Relaxed structures: Pnma Ni2Ge(101) on P21/m In6S7(001)

1 cell of Ni2Ge(101) on 1 of In6S7(001), with [010] along [010]; the film is strained by +4.1% and +2.6% in the plane and −4.5% along its normal. The learned potential PET-MAD placed the film on the substrate, for up to three pairs of terminations. DFT then relaxed up to 6 Å on each side of the interface, with the rest of the substrate held and the rest of the film rigid, and the same atoms of each slab alone.

The interface (12 Ge, 24 In, 24 Ni and 28 S atoms), relaxed in r2SCAN+rVV10:
88
Lattice="3.8858 0 0 0 9.1297 0 0 0 60.48" pbc="T T F"
S 2.909 2.043 7.533
In 0.966 0.602 8.561
S 2.907 8.005 8.759
In 2.911 3.387 9.665
In 2.91 6.072 10.375
S 0.969 2.06 10.682
S 0.967 6.822 11.849
In 2.925 0.191 12.221
S 2.914 3.964 13.229
In 0.971 5.416 14.068
S 0.971 1.024 14.298
In 2.914 2.481 15.294
S 2.914 7.007 15.277
S 0.971 4.149 16.372
In 0.971 8.675 16.356
S 2.914 1.002 17.351
In 2.914 5.74 17.582
S 0.971 7.192 18.421
In 0.971 1.531 19.618
S 2.914 4.174 19.65
In 0.971 5.013 21.065
S 2.914 8.974 21.288
In 0.971 7.532 22.195
S 0.971 2.985 22.718
In 2.914 1.302 23.461
S 2.914 5.826 24.149
S 0.971 8.881 24.343
In 0.971 4.276 25.031
S 2.914 2.593 25.774
In 2.914 7.176 26.296
S 0.971 5.734 27.203
In 2.914 0.565 27.427
S 0.971 1.404 28.842
In 2.914 4.047 28.874
S 2.914 7.516 30.071
In 0.971 8.967 30.91
S 0.971 4.576 31.14
S 2.914 1.429 32.119
In 2.914 6.032 32.136
In 0.971 3.097 33.198
S 0.971 7.7 33.214
S 2.914 4.553 34.193
In 2.914 0.162 34.424
S 0.971 1.614 35.263
S 2.92 7.694 36.435
In 0.984 4.713 36.663
In 0.98 8.595 37.796
S 2.888 3.345 39.075
S 0.984 6.42 39.184
In 0.941 1.726 39.429
In 2.927 5.654 40.574
S 2.981 0.526 41.274
Ni 2.968 7.756 42.417
Ni 1.022 0.295 42.738
Ge 1.024 3.65 42.651
Ni 2.967 2.292 42.778
Ni 2.966 5.057 43.025
Ge 1.025 6.796 43.292
Ge 2.967 0.324 44.235
Ni 1.024 2.105 44.542
Ni 1.023 4.918 44.815
Ni 2.967 6.947 44.788
Ge 2.966 3.543 45.025
Ni 1.026 8.704 45.3
Ni 2.967 1.52 46.258
Ge 1.024 6.675 46.479
Ni 2.966 5.296 46.678
Ni 1.023 3.242 46.767
Ni 2.966 8.085 47.063
Ge 1.023 0.801 47.367
Ge 2.966 3.388 48.129
Ni 1.023 5.156 48.418
Ni 2.964 0.956 48.751
Ni 1.023 8.022 48.786
Ge 2.966 6.617 49.034
Ni 1.022 2.705 49.296
Ni 2.97 4.558 50.139
Ge 1.024 0.623 50.448
Ni 2.967 8.344 50.645
Ni 1.028 6.373 50.651
Ni 2.966 2.097 50.946
Ge 1.025 3.863 51.374
Ge 2.967 6.703 52.434
Ni 1.023 8.283 52.382
Ni 1.022 1.8 52.572
Ni 2.969 3.94 52.663
Ge 2.965 0.564 52.913
Ni 1.023 5.591 52.939

The slab of P21/m In6S7(001) alone (24 In and 28 S atoms), relaxed in r2SCAN+rVV10:
52
Lattice="3.8858 0 0 0 9.1297 0 0 0 48" pbc="T T F"
S 2.909 2.043 7.29
In 0.966 0.602 8.318
S 2.907 8.005 8.516
In 2.911 3.387 9.421
In 2.91 6.072 10.131
S 0.969 2.06 10.439
S 0.967 6.822 11.606
In 2.925 0.191 11.978
S 2.914 3.964 12.986
In 0.971 5.416 13.825
S 0.971 1.024 14.055
S 2.914 7.007 15.034
In 2.914 2.481 15.051
S 0.971 4.149 16.129
In 0.971 8.675 16.113
S 2.914 1.002 17.108
In 2.914 5.74 17.339
S 0.971 7.192 18.178
In 0.971 1.531 19.375
S 2.914 4.174 19.407
In 0.971 5.013 20.822
S 2.914 8.974 21.045
In 0.971 7.532 21.952
S 0.971 2.985 22.474
In 2.914 1.302 23.218
S 2.914 5.826 23.906
S 0.971 8.881 24.1
In 0.971 4.276 24.788
S 2.914 2.593 25.531
In 2.914 7.176 26.053
S 0.971 5.734 26.96
In 2.914 0.565 27.183
S 0.971 1.404 28.598
In 2.914 4.047 28.631
S 2.914 7.516 29.828
In 0.971 8.967 30.667
S 0.971 4.576 30.897
S 2.914 1.429 31.876
In 2.914 6.032 31.893
In 0.971 3.097 32.955
S 0.971 7.7 32.971
S 2.914 4.553 33.95
In 2.914 0.162 34.181
S 0.971 1.614 35.02
In 0.98 5.385 36.062
S 2.914 7.884 36.379
S 2.913 3.513 37.567
In 0.971 8.626 37.865
In 0.971 2.192 38.594
S 0.971 6.678 39.463
In 2.913 4.962 39.705
S 0.97 3.535 40.733

The strained slab of Pnma Ni2Ge(101) alone (12 Ge and 24 Ni atoms), relaxed in r2SCAN+rVV10:
36
Lattice="3.8858 0 0 0 9.1297 0 0 0 24" pbc="T T F"
Ge 1.026 3.656 6.842
Ni 2.97 7.71 6.777
Ni 1.026 0.236 7.106
Ni 2.969 2.415 7.193
Ge 1.027 6.612 7.294
Ni 2.969 5.001 7.381
Ge 2.969 0.298 8.354
Ni 1.026 2.114 8.777
Ni 1.026 4.963 9.1
Ni 2.968 6.942 9.067
Ge 2.969 3.568 9.349
Ni 1.026 8.779 9.619
Ni 2.969 1.444 10.433
Ge 1.026 6.708 10.695
Ni 1.027 3.212 11.016
Ni 2.969 5.326 10.976
Ni 2.97 8.089 11.33
Ge 1.026 0.817 11.624
Ge 2.969 3.405 12.386
Ni 1.027 5.172 12.674
Ni 2.967 0.972 13.008
Ni 1.027 8.039 13.043
Ge 2.97 6.633 13.291
Ni 1.026 2.721 13.553
Ni 2.973 4.574 14.395
Ge 1.027 0.639 14.705
Ni 1.031 6.39 14.908
Ni 2.97 8.361 14.902
Ni 2.969 2.114 15.203
Ge 1.028 3.88 15.631
Ni 1.026 8.299 16.639
Ge 2.97 6.719 16.691
Ni 1.025 1.816 16.829
Ni 2.972 3.957 16.92
Ge 2.969 0.58 17.17
Ni 1.026 5.608 17.196

The interface (12 Ge, 24 In, 24 Ni and 28 S atoms), relaxed in r2SCAN+rVV10:
88
Lattice="3.8858 0 0 0 9.1297 0 0 0 60.48" pbc="T T F"
S 2.909 2.043 7.604
In 0.966 0.602 8.632
S 2.907 8.005 8.83
In 2.911 3.387 9.736
In 2.91 6.072 10.446
S 0.969 2.06 10.753
S 0.967 6.822 11.92
In 2.925 0.191 12.292
S 2.914 3.964 13.3
In 0.971 5.416 14.139
S 0.971 1.024 14.369
S 2.914 7.007 15.348
In 2.914 2.481 15.365
S 0.971 4.149 16.443
In 0.971 8.675 16.427
S 2.914 1.002 17.422
In 2.914 5.74 17.653
S 0.971 7.192 18.492
In 0.971 1.531 19.689
S 2.914 4.174 19.721
In 0.971 5.013 21.136
S 2.914 8.974 21.359
In 0.971 7.532 22.266
S 0.971 2.985 22.789
In 2.914 1.302 23.532
S 2.914 5.826 24.22
S 0.971 8.881 24.414
In 0.971 4.276 25.102
S 2.914 2.593 25.845
In 2.914 7.176 26.367
S 0.971 5.734 27.274
In 2.914 0.565 27.498
S 0.971 1.404 28.913
In 2.914 4.047 28.945
S 2.914 7.516 30.142
In 0.971 8.967 30.981
S 0.971 4.576 31.211
S 2.914 1.429 32.19
In 2.914 6.032 32.207
In 0.971 3.097 33.269
S 0.971 7.7 33.285
S 2.914 4.553 34.264
In 2.914 0.162 34.495
S 0.971 1.614 35.334
In 0.951 5.441 36.3
S 2.917 7.863 36.673
S 2.949 3.697 37.9
In 0.975 8.653 38.143
In 0.977 2.217 38.659
S 0.938 6.827 39.879
In 2.951 5.091 40.139
S 1.285 3.275 40.949
Ge 2.393 9.067 41.838
Ni 0.472 7.313 42.095
Ni 2.307 2.209 42.531
Ni 0.287 4.455 42.548
Ge 2.29 5.861 42.839
Ni 0.423 0.504 43.08
Ni 2.363 7.925 43.905
Ge 0.372 2.621 44.075
Ni 2.314 4.024 44.368
Ni 0.384 6.197 44.416
Ni 2.342 1.245 44.808
Ge 0.411 8.571 45.105
Ge 2.337 5.948 45.83
Ni 0.397 4.152 46.047
Ni 0.4 1.347 46.527
Ni 2.348 8.382 46.46
Ge 2.34 2.76 46.687
Ni 0.401 6.684 46.967
Ni 2.345 4.81 47.884
Ge 0.403 8.722 48.205
Ni 2.346 0.999 48.323
Ni 0.401 3.09 48.354
Ni 2.344 7.365 48.794
Ge 0.4 5.517 49.014
Ge 2.343 2.893 49.758
Ni 0.406 1.176 50.024
Ni 2.342 5.316 50.359
Ni 0.404 7.287 50.574
Ni 0.399 3.658 50.88
Ge 2.348 8.716 50.884
Ni 2.353 1.748 51.785
Ni 0.41 0.063 52.211
Ni 2.345 6.832 52.247
Ge 0.402 5.578 52.359
Ni 2.342 4.107 52.523
Ge 0.409 2.409 52.909

The strained slab of Pnma Ni2Ge(101) alone (12 Ge and 24 Ni atoms), relaxed in r2SCAN+rVV10:
36
Lattice="3.8858 0 0 0 9.1297 0 0 0 24" pbc="T T F"
Ge 2.347 9.11 6.566
Ge 2.347 5.98 6.94
Ni 0.404 7.429 6.881
Ni 0.404 4.74 7.098
Ni 2.348 2.3 7.184
Ni 0.405 0.637 7.666
Ge 0.404 2.837 8.456
Ni 2.346 7.811 8.565
Ni 2.347 4.303 8.74
Ni 0.402 6.212 9.038
Ni 2.347 1.215 9.388
Ge 0.403 8.614 9.669
Ge 2.345 5.974 10.398
Ni 0.404 4.097 10.541
Ni 0.404 1.369 11.089
Ni 2.345 8.404 11.059
Ge 2.347 2.783 11.21
Ni 0.402 6.707 11.533
Ni 2.346 4.833 12.45
Ge 0.404 8.744 12.771
Ni 2.347 1.022 12.889
Ni 0.402 3.113 12.92
Ni 2.345 7.388 13.36
Ge 0.401 5.54 13.581
Ge 2.344 2.916 14.324
Ni 0.407 1.199 14.59
Ni 2.342 5.338 14.925
Ni 0.405 7.31 15.14
Ni 0.4 3.68 15.446
Ge 2.349 8.738 15.45
Ni 2.353 1.771 16.351
Ni 0.411 0.086 16.777
Ni 2.346 6.854 16.813
Ge 0.403 5.6 16.925
Ni 2.343 4.129 17.089
Ge 0.41 2.432 17.475
